Relaxed structures: R-3m TlBiTe2(01-12) on Pnma MgB4(001)

2 cells of TlBiTe2(01-12) on 3 of MgB4(001), with [2-1-10] along [010]; the film is strained by −0.4% and −3.4% in the plane and +2.5% along its normal. The learned potential PET-MAD placed the film on the substrate, for up to three pairs of terminations. DFT then relaxed up to 6 Å on each side of the interface, with the rest of the substrate held and the rest of the film rigid, and the same atoms of each slab alone.

The interface (144 B, 12 Bi, 36 Mg, 24 Te and 12 Tl atoms), relaxed in r2SCAN+rVV10:
228
Lattice="4.3772 0 0 0 16.4021 0 0 0 60.48" pbc="T T F"
Mg 1.083 5.264 7.81
Mg 1.083 10.732 7.81
Mg 1.083 16.199 7.81
B 3.279 1.112 7.889
B 3.279 6.579 7.889
B 3.279 12.047 7.889
B 3.281 2.817 8.1
B 3.281 8.285 8.1
B 3.281 13.752 8.1
B 0.272 1.961 8.469
B 1.909 1.961 8.467
B 0.272 7.429 8.469
B 1.909 7.428 8.467
B 0.272 12.896 8.469
B 1.909 12.896 8.467
B 2.429 3.457 9.42
B 4.131 3.457 9.42
B 2.429 8.924 9.42
B 4.131 8.925 9.42
B 2.429 14.391 9.42
B 4.131 14.392 9.42
Mg 3.282 0.227 9.991
Mg 3.282 5.694 9.991
Mg 3.282 11.162 9.991
B 1.091 2.44 10.079
B 1.091 4.262 10.077
B 1.091 7.908 10.079
B 1.091 9.729 10.077
B 1.091 13.375 10.079
B 1.091 15.197 10.077
B 1.091 1.515 11.531
B 1.091 6.982 11.531
B 1.091 12.45 11.531
Mg 3.286 2.982 11.647
B 1.092 5.162 11.569
Mg 3.286 8.45 11.647
B 1.092 10.629 11.569
Mg 3.286 13.917 11.647
B 1.092 16.096 11.569
B 2.442 0.724 12.2
B 4.119 0.723 12.2
B 2.442 6.191 12.2
B 4.119 6.191 12.2
B 2.442 11.659 12.2
B 4.119 11.658 12.2
B 0.254 4.737 13.131
B 1.934 4.737 13.131
B 0.254 10.205 13.131
B 1.934 10.205 13.131
B 0.254 15.672 13.131
B 1.934 15.672 13.131
Mg 1.094 2.49 13.694
Mg 1.094 7.957 13.694
Mg 1.094 13.425 13.694
B 3.283 0.286 13.76
B 3.283 3.94 13.794
B 3.283 5.753 13.76
B 3.283 9.408 13.794
B 3.283 11.221 13.76
B 3.283 14.875 13.794
B 3.283 1.206 15.238
B 3.283 6.674 15.238
B 3.283 12.141 15.238
B 3.283 3.02 15.272
Mg 1.094 5.224 15.338
B 3.283 8.487 15.272
Mg 1.094 10.691 15.338
B 3.283 13.954 15.272
Mg 1.094 16.159 15.338
B 0.254 2.004 15.9
B 1.934 2.004 15.9
B 0.254 7.471 15.9
B 1.934 7.471 15.9
B 0.254 12.938 15.9
B 1.934 12.938 15.9
B 2.443 3.464 16.828
B 4.123 3.464 16.828
B 2.443 8.931 16.828
B 4.123 8.931 16.828
B 2.443 14.399 16.828
B 4.123 14.399 16.828
Mg 3.283 0.244 17.39
Mg 3.283 5.711 17.39
Mg 3.283 11.178 17.39
B 1.094 2.448 17.456
B 1.094 4.261 17.491
B 1.094 7.915 17.456
B 1.094 9.728 17.491
B 1.094 13.383 17.456
B 1.094 15.196 17.491
B 1.094 1.527 18.934
B 1.094 6.995 18.934
B 1.094 12.462 18.934
Mg 3.283 2.977 19.035
B 1.094 5.181 18.969
Mg 3.283 8.445 19.035
B 1.094 10.649 18.969
Mg 3.283 13.912 19.035
B 1.094 16.116 18.969
B 2.443 0.73 19.597
B 4.123 0.73 19.597
B 2.443 6.197 19.597
B 4.123 6.197 19.597
B 2.443 11.665 19.597
B 4.123 11.665 19.597
B 0.254 4.737 20.524
B 1.934 4.737 20.524
B 0.254 10.205 20.524
B 1.934 10.205 20.524
B 0.254 15.672 20.524
B 1.934 15.672 20.524
Mg 1.094 2.49 21.087
Mg 1.094 7.957 21.087
Mg 1.094 13.425 21.087
B 3.283 0.286 21.153
B 3.283 3.94 21.187
B 3.283 5.753 21.153
B 3.283 9.408 21.187
B 3.283 11.221 21.153
B 3.283 14.875 21.187
B 3.283 1.206 22.631
B 3.283 6.674 22.631
B 3.283 12.141 22.631
B 3.283 3.02 22.665
Mg 1.094 5.224 22.732
B 3.283 8.487 22.665
Mg 1.094 10.691 22.732
B 3.283 13.954 22.665
Mg 1.094 16.159 22.732
B 0.254 2.004 23.294
B 1.934 2.004 23.294
B 0.254 7.471 23.294
B 1.934 7.471 23.294
B 0.254 12.938 23.294
B 1.934 12.938 23.294
B 2.437 3.473 24.22
B 4.121 3.47 24.218
B 2.445 14.403 24.2
B 4.126 14.401 24.201
B 2.446 8.906 24.252
B 4.123 8.91 24.253
Mg 3.283 0.22 24.758
B 1.093 2.439 24.846
Mg 3.29 5.742 24.838
Mg 3.286 11.135 24.771
B 1.103 13.398 24.821
B 1.085 4.262 24.908
B 1.094 7.9 24.899
B 1.099 9.726 24.892
B 1.097 15.194 24.865
B 1.097 1.484 26.305
Mg 3.28 2.897 26.347
B 1.119 10.705 26.326
B 1.121 12.5 26.278
B 1.097 16.088 26.344
B 1.077 5.189 26.405
B 1.089 7.003 26.444
Mg 3.306 13.929 26.374
Mg 3.295 8.424 26.549
B 2.472 11.703 26.929
B 4.153 11.706 26.93
B 2.444 0.675 26.968
B 4.128 0.675 26.968
B 2.434 6.156 27.087
B 4.113 6.168 27.108
B 1.908 4.663 27.949
B 0.261 4.687 27.998
B 0.31 10.293 27.958
B 1.951 10.284 27.963
B 0.279 15.678 27.971
B 1.919 15.678 27.972
Mg 1.081 2.479 28.406
B 3.276 3.823 28.416
B 3.317 11.239 28.394
Mg 1.116 13.421 28.397
B 3.288 0.284 28.487
B 3.289 14.886 28.527
B 3.242 5.584 28.627
B 3.328 9.519 28.602
Mg 1.117 8.115 28.756
Te 3.272 2.037 30.114
Te 3.308 13.056 30.112
Bi 1.936 5.947 30.724
Tl 3.329 9.12 31.242
Tl 1.093 0.365 31.948
Bi 1.139 13.502 32.607
Te 3.417 6.544 33.328
Te 1.148 2.856 33.709
Te 1.153 10.888 33.822
Te 3.322 14.92 34.103
Tl 1.251 7.848 35.319
Bi 3.331 4.156 35.399
Tl 1.143 0.305 35.777
Bi 3.328 12.127 35.829
Te 1.145 5.337 37.491
Te 1.145 13.538 37.491
Te 3.333 1.583 37.585
Te 3.333 9.784 37.585
Bi 1.144 2.837 39.446
Tl 3.332 6.937 39.45
Bi 1.144 11.038 39.446
Tl 3.332 15.138 39.45
Te 3.334 4.094 41.307
Te 3.334 12.295 41.307
Te 1.145 0.339 41.4
Te 1.145 8.54 41.4
Bi 3.332 1.594 43.261
Tl 1.143 5.693 43.265
Bi 3.332 9.795 43.261
Tl 1.143 13.894 43.265
Te 1.145 2.851 45.122
Te 1.145 11.052 45.122
Te 3.333 7.297 45.215
Te 3.333 15.498 45.215
Bi 1.144 0.351 47.077
Tl 3.332 4.45 47.08
Bi 1.144 8.552 47.077
Tl 3.332 12.651 47.08
Te 1.142 6.079 48.91
Te 1.142 14.28 48.91
Te 3.334 1.731 49.006
Te 3.334 9.932 49.006
Bi 3.333 7.578 50.851
Bi 3.333 15.779 50.851
Tl 1.151 3.214 51.066
Tl 1.151 11.415 51.066
Te 1.144 0.335 52.683
Te 1.144 8.536 52.683

The strained slab of R-3m TlBiTe2(01-12) alone (12 Bi, 24 Te and 12 Tl atoms), relaxed in r2SCAN+rVV10:
48
Lattice="4.3772 0 0 0 16.4021 0 0 0 35.84" pbc="T T F"
Te 3.359 12.235 6.586
Te 3.361 3.002 6.928
Tl 1.181 0.647 7.923
Tl 3.361 9.485 8.283
Bi 1.174 4.546 8.436
Bi 1.171 13.166 8.421
Te 3.36 6.339 10.092
Te 3.359 14.767 10.267
Te 1.171 10.889 10.363
Te 1.171 2.581 10.575
Tl 1.171 7.959 12.086
Bi 3.358 4.09 12.242
Bi 3.358 12.364 12.232
Tl 1.17 16.206 12.249
Te 1.169 5.328 14.083
Te 1.169 13.529 14.083
Te 3.357 1.573 14.176
Te 3.357 9.774 14.176
Bi 1.168 2.828 16.037
Tl 3.356 6.927 16.041
Bi 1.168 11.029 16.037
Tl 3.356 15.128 16.041
Te 3.358 4.085 17.898
Te 3.358 12.286 17.898
Te 1.169 0.33 17.991
Te 1.169 8.531 17.991
Bi 3.357 1.585 19.853
Tl 1.167 5.684 19.856
Bi 3.357 9.786 19.853
Tl 1.167 13.885 19.856
Te 1.169 2.841 21.713
Te 1.169 11.043 21.713
Te 3.357 7.288 21.806
Te 3.357 15.489 21.806
Bi 1.168 0.342 23.668
Tl 3.356 4.441 23.672
Bi 1.168 8.543 23.668
Tl 3.356 12.642 23.672
Te 1.166 6.07 25.501
Te 1.166 14.271 25.501
Te 3.358 1.722 25.597
Te 3.358 9.923 25.597
Bi 3.358 7.569 27.443
Bi 3.358 15.77 27.443
Tl 1.175 3.205 27.658
Tl 1.175 11.406 27.658
Te 1.168 0.325 29.274
Te 1.168 8.526 29.274

The interface (144 B, 12 Bi, 36 Mg, 24 Te and 12 Tl atoms), relaxed in r2SCAN+rVV10:
228
Lattice="4.3772 0 0 0 16.4021 0 0 0 60.48" pbc="T T F"
B 2.485 3.407 7.806
B 4.073 3.407 7.798
B 2.485 8.875 7.806
B 4.073 8.874 7.798
B 2.485 14.342 7.806
B 4.073 14.342 7.798
Mg 3.288 0.262 8.086
Mg 3.288 5.729 8.086
Mg 3.288 11.196 8.086
B 1.089 2.529 8.336
B 1.09 4.269 8.263
B 1.089 7.996 8.336
B 1.09 9.736 8.263
B 1.089 13.464 8.336
B 1.09 15.204 8.263
B 1.09 1.495 9.695
B 1.09 6.962 9.695
B 1.09 12.43 9.695
B 1.091 5.174 9.756
B 1.091 10.641 9.756
B 1.091 16.109 9.756
Mg 3.295 2.933 9.94
Mg 3.295 8.401 9.94
Mg 3.295 13.868 9.94
B 2.442 0.696 10.386
B 4.118 0.695 10.387
B 2.442 6.164 10.386
B 4.118 6.162 10.387
B 2.442 11.631 10.386
B 4.118 11.63 10.387
B 0.257 4.727 11.328
B 1.931 4.728 11.328
B 0.257 10.194 11.328
B 1.931 10.195 11.328
B 0.257 15.662 11.328
B 1.931 15.662 11.328
Mg 1.101 2.452 11.876
Mg 1.101 7.92 11.876
Mg 1.101 13.387 11.876
B 3.281 0.293 11.961
B 3.282 3.953 12.019
B 3.281 5.76 11.961
B 3.282 9.42 12.019
B 3.281 11.227 11.961
B 3.282 14.887 12.019
B 3.283 1.206 13.448
B 3.283 6.674 13.448
B 3.283 12.141 13.448
B 3.283 3.02 13.482
Mg 1.094 5.224 13.548
B 3.283 8.487 13.482
Mg 1.094 10.691 13.548
B 3.283 13.954 13.482
Mg 1.094 16.159 13.548
B 0.254 2.004 14.111
B 1.934 2.004 14.111
B 0.254 7.471 14.111
B 1.934 7.471 14.111
B 0.254 12.938 14.111
B 1.934 12.938 14.111
B 2.443 3.464 15.038
B 4.123 3.464 15.038
B 2.443 8.931 15.038
B 4.123 8.931 15.038
B 2.443 14.399 15.038
B 4.123 14.399 15.038
Mg 3.283 0.244 15.6
Mg 3.283 5.711 15.6
Mg 3.283 11.178 15.6
B 1.094 2.448 15.666
B 1.094 4.261 15.701
B 1.094 7.915 15.666
B 1.094 9.728 15.701
B 1.094 13.383 15.666
B 1.094 15.196 15.701
B 1.094 1.527 17.144
B 1.094 6.995 17.144
B 1.094 12.462 17.144
Mg 3.283 2.977 17.245
B 1.094 5.181 17.179
Mg 3.283 8.445 17.245
B 1.094 10.649 17.179
Mg 3.283 13.912 17.245
B 1.094 16.116 17.179
B 2.443 0.73 17.807
B 4.123 0.73 17.807
B 2.443 6.197 17.807
B 4.123 6.197 17.807
B 2.443 11.665 17.807
B 4.123 11.665 17.807
B 0.254 4.737 18.734
B 1.934 4.737 18.734
B 0.254 10.205 18.734
B 1.934 10.205 18.734
B 0.254 15.672 18.734
B 1.934 15.672 18.734
Mg 1.094 2.49 19.297
Mg 1.094 7.957 19.297
Mg 1.094 13.425 19.297
B 3.283 0.286 19.363
B 3.283 3.94 19.397
B 3.283 5.753 19.363
B 3.283 9.408 19.397
B 3.283 11.221 19.363
B 3.283 14.875 19.397
B 3.283 1.206 20.841
B 3.283 6.674 20.841
B 3.283 12.141 20.841
B 3.283 3.02 20.875
Mg 1.094 5.224 20.941
B 3.283 8.487 20.875
Mg 1.094 10.691 20.941
B 3.283 13.954 20.875
Mg 1.094 16.159 20.941
B 0.254 2.004 21.504
B 1.934 2.004 21.504
B 0.254 7.471 21.504
B 1.934 7.471 21.504
B 0.254 12.938 21.504
B 1.934 12.938 21.504
B 2.443 3.464 22.431
B 4.123 3.464 22.431
B 2.443 8.931 22.431
B 4.123 8.931 22.431
B 2.443 14.399 22.431
B 4.123 14.399 22.431
Mg 3.283 0.244 22.993
Mg 3.283 5.711 22.993
Mg 3.283 11.178 22.993
B 1.094 2.448 23.059
B 1.094 4.261 23.094
B 1.094 7.915 23.059
B 1.094 9.728 23.094
B 1.094 13.383 23.059
B 1.094 15.196 23.094
B 1.107 1.541 24.534
B 1.086 12.463 24.501
B 1.093 5.151 24.597
B 1.092 6.962 24.553
B 1.083 10.665 24.577
Mg 3.233 13.937 24.625
B 1.105 16.129 24.553
Mg 3.298 2.978 24.659
Mg 3.228 8.452 24.655
B 2.456 0.742 25.19
B 4.142 0.739 25.189
B 2.444 6.144 25.239
B 4.117 6.146 25.236
B 2.43 11.691 25.195
B 4.113 11.697 25.189
B 0.284 15.694 26.106
B 1.944 15.688 26.094
B 0.258 4.684 26.191
B 1.937 4.688 26.188
B 0.255 10.31 26.185
B 1.92 10.276 26.153
Mg 1.018 8.04 26.586
Mg 1.008 13.381 26.594
B 3.304 0.272 26.723
B 3.302 14.908 26.742
Mg 1.109 2.455 26.757
B 3.286 3.847 26.848
B 3.291 5.678 26.82
B 3.284 9.502 26.81
B 3.258 11.305 26.78
B 3.326 6.712 28.233
B 3.338 8.518 28.227
B 3.153 12.314 28.219
B 3.297 0.941 28.338
B 3.284 2.757 28.284
B 3.239 14.105 28.284
Mg 1.177 5.455 28.432
Mg 1.214 15.793 28.462
Mg 1.556 10.069 28.626
B 0.308 7.643 28.733
B 1.969 7.639 28.726
B 1.851 13.332 28.734
B 0.314 1.609 28.787
B 0.243 13.362 28.793
B 1.916 1.666 28.852
Te 3.834 4.018 30.211
Te 3.975 11.427 30.236
Tl 3.316 7.147 31.111
Tl 3.643 14.635 31.292
Bi 1.524 2.228 31.445
Bi 1.812 10.335 32.368
Te 3.904 0.967 33.409
Te 1.692 4.815 33.696
Te 1.704 12.934 33.706
Te 3.954 9.058 34.055
Bi 3.898 3.479 35.377
Tl 1.686 15.947 35.54
Tl 1.731 7.302 35.687
Bi 3.905 11.718 35.738
Te 1.708 2.186 37.449
Te 1.708 10.387 37.449
Te 3.896 5.941 37.542
Te 3.896 14.142 37.542
Tl 3.895 0.587 39.407
Bi 1.707 4.686 39.404
Tl 3.895 8.788 39.407
Bi 1.707 12.887 39.404
Te 3.897 3.429 41.264
Te 3.897 11.63 41.264
Te 1.708 7.184 41.357
Te 1.708 15.385 41.357
Tl 1.706 1.83 43.223
Bi 3.895 5.929 43.219
Tl 1.706 10.031 43.223
Bi 3.895 14.13 43.219
Te 1.708 4.673 45.079
Te 1.708 12.874 45.079
Te 3.896 0.226 45.173
Te 3.896 8.427 45.173
Tl 3.895 3.073 47.038
Bi 1.707 7.173 47.034
Tl 3.895 11.274 47.038
Bi 1.707 15.374 47.034
Te 1.705 1.444 48.867
Te 1.705 9.645 48.867
Te 3.897 5.792 48.963
Te 3.897 13.993 48.963
Bi 3.897 8.146 50.809
Bi 3.897 16.348 50.809
Tl 1.714 4.309 51.024
Tl 1.714 12.51 51.024
Te 1.707 7.189 52.64
Te 1.707 15.39 52.64
